Relaxed structures: IrGe on ZnTe(110)

The contact is strained to fit the semiconductor's face, in one or more orientations, and the learned potential PET-MAD chose the terminations. DFT then relaxed each cell, with the semiconductor's middle held.

A periodic cell with two interfaces (Ge32Ir28Te42Zn42), relaxed in r2SCAN:
144
Lattice="0 6.1147 0 -12.9711 0 0 0.4634 0.0695 42.2755" pbc="T T T"
Te -10.809 1.529 1.081
Te -6.486 1.529 1.081
Te -2.162 1.529 1.081
Zn -8.647 6.115 1.081
Zn -4.324 6.115 1.081
Zn 0 6.115 1.081
Zn -10.809 3.057 3.243
Zn -6.486 3.057 3.243
Zn -2.162 3.057 3.243
Te -8.647 4.586 3.243
Te -4.324 4.586 3.243
Te 0 4.586 3.243
Te -10.809 1.529 5.405
Te -6.486 1.529 5.405
Te -2.162 1.529 5.405
Zn -8.647 6.115 5.405
Zn -4.324 6.115 5.405
Zn 0 6.115 5.405
Zn -10.784 3.082 7.535
Te -0.001 4.575 7.535
Zn -6.48 3.027 7.607
Zn -2.183 3.074 7.559
Te -8.618 4.591 7.578
Te -4.342 4.601 7.592
Te -10.773 1.51 9.641
Zn 0.004 0.034 9.657
Te -2.172 1.526 9.709
Te -6.489 1.565 9.836
Zn -8.613 6.09 9.768
Zn -4.337 6.128 9.773
Zn -10.735 3.106 11.716
Te 0.025 4.53 11.738
Zn -2.143 3.022 11.888
Te -4.296 4.59 11.949
Zn -6.544 3.183 11.988
Te -8.669 4.727 12.027
Te -10.925 1.57 13.852
Te -2.054 1.336 13.977
Zn 0.108 5.908 13.965
Zn -4.215 5.899 14.264
Zn -8.681 0.231 14.449
Te -6.247 1.948 14.391
Ge -7.263 4.582 15.647
Ge -0.476 4.168 15.677
Ge -10.378 3.315 15.945
Ge -4.203 3.268 16.037
Ir -8.149 2.343 16.268
Ir -1.903 2.409 16.368
Ir -11.482 5.457 16.419
Ir -5.067 5.461 16.564
Ge -9.196 0.066 17.075
Ge -2.771 0.115 17.067
Ge 0.003 1.147 17.385
Ge -6.533 1.097 17.605
Ir -10.576 1.869 17.912
Ir -4.183 1.84 18.05
Ir -0.932 4.896 17.951
Ir -7.386 4.83 18.103
Ge -11.47 4.231 18.59
Ge -4.99 4.149 18.666
Ge -2.348 3.183 18.993
Ge -8.873 3.156 19.07
Ir 0.075 2.467 19.474
Ir -6.461 2.455 19.634
Ir -3.186 5.514 19.573
Ir -9.692 5.524 19.653
Ge -0.802 0.161 20.062
Ge -7.318 0.159 20.163
Ge -11.158 1.144 20.566
Ge -4.628 1.119 20.571
Ir -2.232 1.857 21.081
Ir -12.062 4.935 21.149
Ir -5.504 4.926 21.082
Ir -8.761 1.858 21.181
Ge -9.653 4.163 21.697
Ge -3.118 4.184 21.669
Ge -0.5 3.203 22.131
Ge -6.964 3.256 22.06
Ir -4.594 2.474 22.641
Ir -7.82 5.515 22.646
Ir -11.109 2.471 22.668
Ir -1.388 5.483 22.767
Ge -11.915 0.101 23.238
Ge -5.436 0.126 23.158
Ge -9.321 1.097 23.58
Ge -2.791 1.133 23.565
Ir -6.958 1.841 24.109
Ir -0.388 1.808 24.243
Ir -10.083 4.901 24.263
Ir -3.797 4.898 24.353
Ge -1.359 4.183 24.84
Ge -7.712 4.27 24.751
Ge -5.133 3.059 25.226
Ge -11.549 3.176 25.16
Ir -9.247 2.378 25.697
Ir -2.848 2.355 25.715
Ir -12.449 5.458 25.88
Ge -10.184 0.227 26.239
Ge -3.942 0.264 26.198
Ir -6.088 5.101 26.435
Ge -0.878 1.149 26.524
Ge -7.124 1.308 26.521
Zn -10.285 2.853 27.939
Zn -6.097 3.006 28.028
Zn -1.863 2.94 28.111
Te -8.248 4.967 28.065
Te -12.53 4.363 28.255
Te -3.887 4.776 28.426
Te -10.345 1.572 30.3
Zn -12.514 6.122 30.295
Zn -8.119 0.159 30.395
Te -1.701 1.594 30.416
Te -6.021 1.748 30.395
Zn -3.904 0.184 30.548
Zn -10.354 3.118 32.477
Te -12.498 4.668 32.522
Te -8.2 4.684 32.518
Zn -1.681 3.144 32.558
Zn -6.035 3.189 32.602
Te -3.857 4.673 32.614
Zn -12.492 0.07 34.703
Zn -8.203 0.068 34.704
Zn -3.855 0.099 34.745
Te -10.346 1.62 34.68
Te -6.035 1.599 34.714
Te -1.685 1.605 34.715
Zn -10.346 3.127 36.871
Zn -6.022 3.127 36.871
Zn -1.699 3.127 36.871
Te -12.508 4.656 36.871
Te -8.184 4.656 36.871
Te -3.86 4.656 36.871
Zn -12.508 0.07 39.033
Zn -8.184 0.07 39.033
Zn -3.86 0.07 39.033
Te -10.346 1.598 39.033
Te -6.022 1.598 39.033
Te -1.699 1.598 39.033
Zn -10.346 3.127 41.195
Zn -6.022 3.127 41.195
Zn -1.699 3.127 41.195
Te -12.508 4.656 41.195
Te -8.184 4.656 41.195
Te -3.86 4.656 41.195

A periodic cell with two interfaces (Ge48Ir43Te48Zn48), relaxed in r2SCAN:
187
Lattice="0 6.1147 0 -17.2949 0 0 -4.7907 -0.1621 40.3725" pbc="T T T"
Zn -17.295 0 1.081
Zn -12.971 0 1.081
Zn -8.647 0 1.081
Zn -4.324 0 1.081
Te -15.133 1.529 1.081
Te -10.809 1.529 1.081
Te -6.486 1.529 1.081
Te -2.162 1.529 1.081
Zn -15.133 3.057 3.243
Zn -10.809 3.057 3.243
Zn -6.486 3.057 3.243
Zn -2.162 3.057 3.243
Te -17.295 4.586 3.243
Te -12.971 4.586 3.243
Te -8.647 4.586 3.243
Te -4.324 4.586 3.243
Zn -17.295 0 5.405
Zn -12.971 0 5.405
Zn -8.647 0 5.405
Zn -4.324 0 5.405
Te -15.133 1.529 5.405
Te -10.809 1.529 5.405
Te -6.486 1.529 5.405
Te -2.162 1.529 5.405
Zn -10.859 3.091 7.541
Zn -6.48 3.12 7.52
Te -4.283 4.534 7.523
Te -8.68 4.554 7.524
Zn -2.148 2.969 7.637
Zn -15.158 3.104 7.555
Te -17.334 4.586 7.58
Te -12.984 4.648 7.656
Zn -8.712 0.023 9.589
Te -6.478 1.415 9.551
Te -15.18 1.569 9.698
Zn -4.27 6.008 9.691
Zn -12.991 0.123 9.828
Te -2.162 1.466 9.841
Te -10.779 1.661 9.771
Zn -17.249 6.032 9.806
Te -4.71 4.46 11.772
Te -17.136 4.501 12.001
Zn -6.817 1.48 12.096
Zn -9.717 2.422 12.095
Zn -3.166 2.406 12.145
Te -8.614 5.045 12.106
Zn -15.393 2.467 12.209
Te -12.894 5.732 12.44
Ir -8.643 1.293 13.959
Ir -14.292 1.313 14.08
Ge -16.086 5.845 14.122
Ge -4.555 5.834 14.067
Ge -10.481 5.862 14.054
Ir -5.622 1.969 14.15
Ge -13.214 3.524 14.243
Ge -7.489 3.528 14.249
Ir -2.722 1.392 14.314
Ge -18.848 3.477 14.359
Ge -9.731 2.696 15.728
Ge -6.806 0.617 15.795
Ge -18.278 0.681 15.834
Ge -12.634 0.68 15.841
Ge -15.45 2.692 15.803
Ir -17.194 4.515 15.826
Ir -11.479 4.484 15.752
Ir -5.732 4.497 15.764
Ir -14.364 5.011 15.844
Ir -8.636 5.01 15.8
Ir -2.787 5.042 15.791
Ge -3.919 2.808 15.863
Ir -8.559 1.394 17.504
Ir -17.181 2.009 17.545
Ir -11.434 1.99 17.488
Ir -5.691 2.02 17.505
Ir -14.31 1.395 17.619
Ir -2.803 1.392 17.557
Ge -19.012 3.683 17.619
Ge -13.253 3.679 17.625
Ge -7.525 3.694 17.607
Ge -10.318 5.819 17.619
Ge -4.616 5.833 17.562
Ge -16.073 5.843 17.683
Ge -18.283 0.633 19.32
Ge -12.497 0.638 19.326
Ge -6.763 0.65 19.303
Ge -9.608 2.716 19.334
Ge -3.874 2.746 19.327
Ir -17.188 4.436 19.309
Ir -11.407 4.426 19.282
Ir -5.665 4.453 19.283
Ge -15.368 2.756 19.39
Ir -14.282 5.047 19.405
Ir -8.537 5.049 19.395
Ir -2.785 5.055 19.353
Ir -2.796 1.387 21.13
Ir -17.208 1.993 21.075
Ir -11.442 1.989 21.097
Ir -5.694 1.983 21.074
Ge -19 3.697 21.109
Ge -7.473 3.689 21.129
Ge -16.127 5.793 21.116
Ge -10.377 5.777 21.112
Ge -4.617 5.814 21.05
Ir -14.328 1.391 21.179
Ir -8.572 1.381 21.167
Ge -13.222 3.694 21.16
Ge -18.254 0.608 22.808
Ge -12.507 0.624 22.838
Ge -6.727 0.625 22.848
Ge -9.641 2.792 22.822
Ge -3.914 2.789 22.764
Ir -5.678 4.456 22.83
Ge -15.418 2.749 22.879
Ir -17.185 4.433 22.899
Ir -2.81 5.078 22.887
Ir -11.426 4.454 22.953
Ir -14.314 5.084 22.964
Ir -8.543 5.07 22.954
Ir -20.084 1.457 24.613
Ir -11.371 1.974 24.571
Ir -5.612 1.966 24.606
Ge -18.984 3.722 24.555
Ge -13.227 3.709 24.643
Ge -7.361 3.752 24.622
Ge -10.234 5.838 24.63
Ge -4.539 5.757 24.641
Ir -8.497 1.475 24.719
Ir -17.211 1.933 24.656
Ge -16.012 5.788 24.655
Ir -14.306 1.494 24.779
Ge -18.461 0.358 26.058
Ge -12.558 0.485 26.15
Ge -6.744 0.49 26.235
Ir -17.277 4.392 26.155
Ir -11.468 4.376 26.191
Ge -3.892 2.787 26.319
Ge -9.695 2.709 26.44
Ir -5.686 4.372 26.366
Ge -15.601 2.685 26.454
Te -7.025 2.622 27.993
Zn -12.852 4.53 28.196
Zn -10.114 5.086 28.176
Zn -4.576 5.494 28.245
Zn -16.935 5.389 28.341
Te -20.115 1.392 28.413
Te -11.112 1.475 28.472
Te -15.243 1.241 28.669
Zn -19.985 2.866 30.629
Zn -6.9 3.002 30.607
Te -17.775 4.376 30.625
Te -9.125 4.496 30.603
Zn -15.667 2.8 30.699
Te -13.453 4.321 30.712
Te -4.747 4.508 30.716
Zn -11.21 2.889 30.752
Te -6.946 1.411 32.743
Te -11.262 1.339 32.849
Te -19.89 1.378 32.813
Zn -17.766 5.912 32.784
Zn -13.432 5.976 32.813
Zn -9.091 5.976 32.805
Zn -4.767 -0.097 32.855
Te -15.613 1.321 32.859
Zn -19.924 2.895 34.968
Zn -15.6 2.895 34.968
Zn -11.276 2.895 34.968
Zn -6.953 2.895 34.968
Te -17.762 4.424 34.968
Te -13.438 4.424 34.968
Te -9.114 4.424 34.968
Te -4.791 4.424 34.968
Te -19.924 1.367 37.13
Te -15.6 1.367 37.13
Te -11.276 1.367 37.13
Te -6.953 1.367 37.13
Zn -17.762 5.953 37.13
Zn -13.438 5.953 37.13
Zn -9.114 5.953 37.13
Zn -4.791 5.953 37.13
Zn -19.924 2.895 39.292
Zn -15.6 2.895 39.292
Zn -11.276 2.895 39.292
Zn -6.953 2.895 39.292
Te -17.762 4.424 39.292
Te -13.438 4.424 39.292
Te -9.114 4.424 39.292
Te -4.791 4.424 39.292

A periodic cell with two interfaces (Ge60Ir51Te52Zn52), relaxed in r2SCAN:
215
Lattice="0 6.1147 0 -17.2949 0 0 -6.9742 -0.8736 45.2662" pbc="T T T"
Zn -17.295 0 1.081
Zn -12.971 0 1.081
Zn -8.647 0 1.081
Zn -4.324 0 1.081
Te -15.133 1.529 1.081
Te -10.809 1.529 1.081
Te -6.486 1.529 1.081
Te -2.162 1.529 1.081
Zn -15.133 3.057 3.243
Zn -10.809 3.057 3.243
Zn -6.486 3.057 3.243
Zn -2.162 3.057 3.243
Te -17.295 4.586 3.243
Te -12.971 4.586 3.243
Te -8.647 4.586 3.243
Te -4.324 4.586 3.243
Zn -17.295 0 5.405
Zn -12.971 0 5.405
Zn -8.647 0 5.405
Zn -4.324 0 5.405
Te -15.133 1.529 5.405
Te -10.809 1.529 5.405
Te -6.486 1.529 5.405
Te -2.162 1.529 5.405
Te -12.991 4.584 7.549
Te -8.644 4.572 7.526
Te -4.294 4.583 7.547
Zn -15.152 3.042 7.596
Zn -2.131 3.041 7.597
Zn -10.822 3.071 7.553
Zn -6.465 3.073 7.552
Te -17.29 4.606 7.607
Zn -8.642 0.029 9.635
Zn -12.986 0.025 9.687
Zn -4.288 0.029 9.678
Te -10.809 1.527 9.69
Te -6.471 1.522 9.684
Zn -17.285 -0.015 9.818
Te -15.144 1.548 9.798
Te -2.131 1.55 9.804
Zn -10.77 3.106 11.811
Zn -6.512 3.099 11.801
Te -12.934 4.578 11.801
Te -8.637 4.619 11.763
Te -4.34 4.561 11.78
Zn -15.092 3.076 12.006
Zn -2.175 3.081 12.018
Te -17.282 4.589 12.032
Zn -12.726 -0.08 13.949
Zn -4.535 -0.092 13.911
Zn -8.635 -0.038 13.928
Te -10.692 1.621 13.999
Te -6.569 1.611 13.987
Te -2.33 1.449 14.132
Te -14.9 1.493 14.145
Zn -17.197 5.814 14.411
Ge -12.251 4.946 16.096
Ge -8.665 5.01 16.133
Ge -5.029 4.952 16.064
Ge -19.014 4.797 16.153
Ge -15.742 4.913 16.28
Ge -3.322 1.776 16.72
Ge -14.026 1.815 16.814
Ge -10.485 1.87 16.794
Ge -6.811 1.882 16.785
Ge -17.405 1.873 17.218
Ir -6.776 5.643 17.702
Ir -10.493 5.656 17.742
Ir -12.275 3.223 17.817
Ir -8.646 3.201 17.753
Ir -4.983 3.244 17.813
Ir -13.939 5.674 17.824
Ir -3.389 5.707 17.84
Ir -15.604 3.236 18.024
Ir -17.491 5.683 17.997
Ir -19.214 3.264 18.067
Ge -8.642 0.87 18.782
Ge -12.175 0.951 18.945
Ge -5.157 0.985 18.931
Ge -15.624 0.901 19.076
Ge -19.158 0.995 19.183
Ge -6.888 3.966 19.534
Ge -10.413 3.943 19.558
Ge -13.859 4.018 19.717
Ge -17.402 3.953 19.833
Ge -3.554 4.095 19.779
Ir -10.356 0.147 20.62
Ir -6.923 0.15 20.614
Ir -8.622 2.577 20.639
Ir -17.375 0.188 20.827
Ir -13.845 0.18 20.756
Ir -3.623 0.207 20.832
Ir -15.577 2.646 20.843
Ir -12.124 2.621 20.756
Ir -5.24 2.631 20.796
Ir -19.203 2.67 20.954
Ge -8.647 4.843 21.668
Ge -12.069 4.925 21.777
Ge -5.326 4.882 21.874
Ge -19.143 4.982 21.941
Ge -15.593 4.952 21.878
Ge -10.324 1.853 22.418
Ge -6.997 1.798 22.451
Ge -17.368 1.899 22.599
Ge -13.818 1.9 22.573
Ge -3.626 1.901 22.692
Ir -10.237 -0.424 23.487
Ir -17.354 -0.406 23.637
Ir -13.792 -0.424 23.573
Ir -7.094 -0.42 23.564
Ir -3.664 -0.433 23.645
Ir -15.595 3.226 23.639
Ir -11.983 3.245 23.61
Ir -8.627 3.243 23.621
Ir -19.124 3.239 23.725
Ir -5.456 3.241 23.726
Ge -12.021 0.939 24.589
Ge -19.143 0.913 24.697
Ge -15.562 0.904 24.676
Ge -8.7 1.04 24.729
Ge -5.367 0.947 24.761
Ge -13.782 3.948 25.346
Ge -17.356 3.967 25.406
Ge -10.352 4.066 25.366
Ge -20.9 3.986 25.451
Ge -7.05 4.076 25.503
Ir -17.402 0.165 26.427
Ir -13.707 0.16 26.367
Ir -10.383 0.19 26.434
Ir -15.561 2.626 26.415
Ir -20.875 0.179 26.462
Ir -7.087 0.227 26.512
Ir -19.128 2.631 26.527
Ir -12.007 2.613 26.484
Ir -5.348 2.648 26.589
Ir -8.754 2.657 26.613
Ge -15.556 5.006 27.401
Ge -19.133 4.914 27.545
Ge -12.077 4.857 27.531
Ge -5.301 4.951 27.617
Ge -8.743 4.925 27.69
Ge -13.801 1.843 28.162
Ge -17.37 1.885 28.201
Ge -10.426 1.828 28.333
Ge -20.86 1.858 28.259
Ge -7.007 1.898 28.384
Ir -15.557 3.253 29.127
Ir -13.785 -0.453 29.235
Ir -17.366 -0.449 29.244
Ir -20.808 -0.407 29.356
Ir -10.531 -0.416 29.393
Ir -6.993 -0.385 29.411
Ir -19.142 3.228 29.444
Ir -12.135 3.227 29.471
Ir -5.241 3.273 29.529
Ir -8.748 3.272 29.575
Ge -15.592 0.917 30.163
Ge -19.032 0.946 30.331
Ge -8.761 0.96 30.441
Ge -5.216 0.98 30.418
Ge -12.241 0.99 30.462
Ge -17.296 3.907 30.903
Ge -13.945 3.96 30.961
Ge -20.777 4.014 31.119
Ge -10.5 4.003 31.161
Ge -6.972 4.042 31.181
Ir -15.618 2.554 31.983
Te -17.496 0.927 33.085
Te -13.734 0.934 33.083
Zn -15.658 4.938 33.217
Te -22.207 0.739 33.315
Te -9.037 0.726 33.329
Zn -20.688 4.759 33.381
Zn -10.574 4.766 33.416
Zn -6.965 5.133 33.382
Zn -17.711 2.131 35.42
Zn -13.507 2.152 35.425
Zn -22.12 2.176 35.572
Zn -9.105 2.178 35.58
Te -19.917 3.665 35.569
Te -11.309 3.665 35.601
Te -6.966 3.707 35.594
Te -15.614 3.754 35.594
Te -22.1 0.637 37.706
Te -9.131 0.636 37.71
Te -17.784 0.68 37.665
Te -13.457 0.683 37.662
Zn -6.967 5.244 37.724
Zn -19.923 5.251 37.709
Zn -15.621 5.275 37.733
Zn -11.315 5.265 37.725
Zn -22.107 2.184 39.862
Zn -17.784 2.184 39.862
Zn -13.46 2.184 39.862
Zn -9.136 2.184 39.862
Te -19.945 3.712 39.862
Te -15.622 3.712 39.862
Te -11.298 3.712 39.862
Te -6.974 3.712 39.862
Te -22.107 0.655 42.023
Te -17.784 0.655 42.023
Te -13.46 0.655 42.023
Te -9.136 0.655 42.023
Zn -19.945 5.241 42.023
Zn -15.622 5.241 42.023
Zn -11.298 5.241 42.023
Zn -6.974 5.241 42.023
Zn -22.107 2.184 44.185
Zn -17.784 2.184 44.185
Zn -13.46 2.184 44.185
Zn -9.136 2.184 44.185
Te -19.945 3.712 44.185
Te -15.622 3.712 44.185
Te -11.298 3.712 44.185
Te -6.974 3.712 44.185

A periodic cell with two interfaces (Ge40Ir32Te42Zn42), relaxed in r2SCAN:
156
Lattice="4.3237 6.1147 0 -8.6474 6.1147 0 5.4131 -0.0706 45.5741" pbc="T T T"
Zn -4.324 6.115 1.081
Zn 0 6.115 1.081
Zn 4.324 6.115 1.081
Te -6.486 7.643 1.081
Te -2.162 7.643 1.081
Te 2.162 7.643 1.081
Zn -2.162 3.057 3.243
Zn 2.162 3.057 3.243
Te -4.324 4.586 3.243
Te 0 4.586 3.243
Zn -2.162 9.172 3.243
Te -4.324 10.701 3.243
Zn -4.324 6.115 5.405
Zn 0 6.115 5.405
Zn 4.324 6.115 5.405
Te -6.486 7.643 5.405
Te -2.162 7.643 5.405
Te 2.162 7.643 5.405
Te -4.332 4.558 7.541
Te 0.017 4.583 7.544
Zn 2.177 3.043 7.585
Zn -2.144 3.059 7.558
Zn -2.184 9.165 7.564
Te -4.323 10.715 7.6
Zn -4.364 6.069 9.702
Zn 0.023 6.161 9.661
Te -2.199 7.596 9.694
Te 2.204 7.653 9.714
Te 2.172 1.535 9.771
Zn 4.35 6.086 9.817
Zn -2.094 3.159 11.805
Te -4.386 4.468 11.806
Te 0.084 4.638 11.803
Zn 2.23 3.081 11.938
Zn -2.237 9.065 11.883
Te 4.36 4.614 12.039
Te -2.257 7.291 13.909
Zn -4.581 5.87 14.001
Zn 0.177 6.134 13.961
Te 2.231 7.833 13.993
Te 2.154 1.562 14.125
Zn 4.278 6.065 14.36
Ge 0.667 4.905 15.989
Ge -2.436 8.735 16.131
Ge -0.998 10.848 16.051
Ge -0.942 2.857 16.189
Ge 4.147 5.388 16.742
Ge 2.501 1.924 16.935
Ge -1.811 5.104 17.312
Ge -0.095 8.504 17.347
Ir 2.071 4.231 17.827
Ir -4.152 9.225 17.793
Ir 0.225 1.531 17.897
Ir -2.216 11.869 17.935
Ir 0.291 6.226 18.081
Ir -4.033 4.747 18.158
Ir -2.223 7.372 18.245
Ir 2.149 8.823 18.32
Ge 2.596 6.461 18.999
Ge -0.064 3.826 19.139
Ge -4.555 6.989 19.051
Ge -1.897 9.694 19.153
Ge 3.526 3.534 20.101
Ge 5.27 6.862 20.168
Ge -0.858 6.548 20.264
Ge 0.929 9.856 20.328
Ir -3.103 6.068 21.047
Ir 1.237 7.562 21.046
Ir 1.304 3.058 21.09
Ir 5.595 4.61 21.098
Ir 3.19 1.18 21.326
Ir 3.194 5.769 21.316
Ir -1.112 4.215 21.374
Ir -1.173 8.83 21.387
Ge 0.935 5.328 22.245
Ge 3.525 8.057 22.23
Ge -3.452 8.416 22.263
Ge -0.776 11.125 22.296
Ge 2.023 2.292 23.334
Ge 4.593 5.038 23.336
Ge -2.313 5.334 23.301
Ge 0.328 8.058 23.306
Ir 2.324 4.57 24.248
Ir 6.662 6.142 24.21
Ir -1.944 7.647 24.179
Ir 2.339 9.147 24.241
Ir 4.297 2.798 24.539
Ir -0.042 5.767 24.498
Ir 4.25 7.309 24.485
Ir 0.007 10.396 24.557
Ge -4.03 6.617 25.235
Ge -2.252 9.933 25.303
Ge 0.242 3.502 25.43
Ge 2.049 6.805 25.497
Ge 5.596 6.571 26.44
Ge -1.208 6.808 26.415
Ge 2.967 3.879 26.548
Ge 1.469 9.439 26.549
Ir 3.424 1.533 27.267
Ir -3.35 5.604 27.378
Ir -0.895 9.134 27.357
Ir 5.247 4.191 27.466
Ir -0.897 4.538 27.591
Ir 0.994 2.666 27.733
Ir 3.416 6.138 27.757
Ir 0.991 7.265 27.794
Ge -2.991 8.026 28.206
Ge -1.265 11.43 28.217
Ge 1.385 4.962 28.642
Ge 3.03 8.418 28.844
Ge -1.948 5.824 29.394
Ge 2.36 1.604 29.504
Ge 5.085 5.725 29.473
Ge -0.529 7.973 29.556
Zn 3.198 9.047 31.233
Te 1.072 4.541 31.456
Zn 3.008 2.74 31.568
Zn -0.962 9.18 31.582
Te 1.167 10.833 31.587
Te 5.264 4.241 31.682
Zn 1.129 6.085 33.619
Te 3.265 7.623 33.552
Zn 5.323 5.981 33.725
Te 3.187 1.363 33.775
Zn -3.165 6.172 33.774
Te -1.003 7.672 33.75
Te 1.086 4.543 35.797
Zn 3.265 9.096 35.769
Zn 3.201 2.964 35.875
Te 5.371 4.484 35.888
Zn -1.053 9.161 35.911
Te 1.123 10.663 35.864
Te 3.236 1.442 38.031
Zn 1.099 6.035 37.991
Zn 5.387 6.047 38.019
Zn -3.223 6.059 38.024
Te -1.058 7.579 38.025
Te 3.246 7.593 37.974
Zn 3.251 2.987 40.17
Te 1.089 4.515 40.17
Te 5.413 4.515 40.17
Zn -1.073 9.101 40.17
Zn 3.251 9.101 40.17
Te 1.089 10.63 40.17
Te 3.251 1.458 42.331
Zn -3.234 6.044 42.331
Zn 1.089 6.044 42.331
Zn 5.413 6.044 42.331
Te -1.073 7.573 42.331
Te 3.251 7.573 42.331
Zn 3.251 2.987 44.493
Te 1.089 4.515 44.493
Te 5.413 4.515 44.493
Zn -1.073 9.101 44.493
Zn 3.251 9.101 44.493
Te 1.089 10.63 44.493
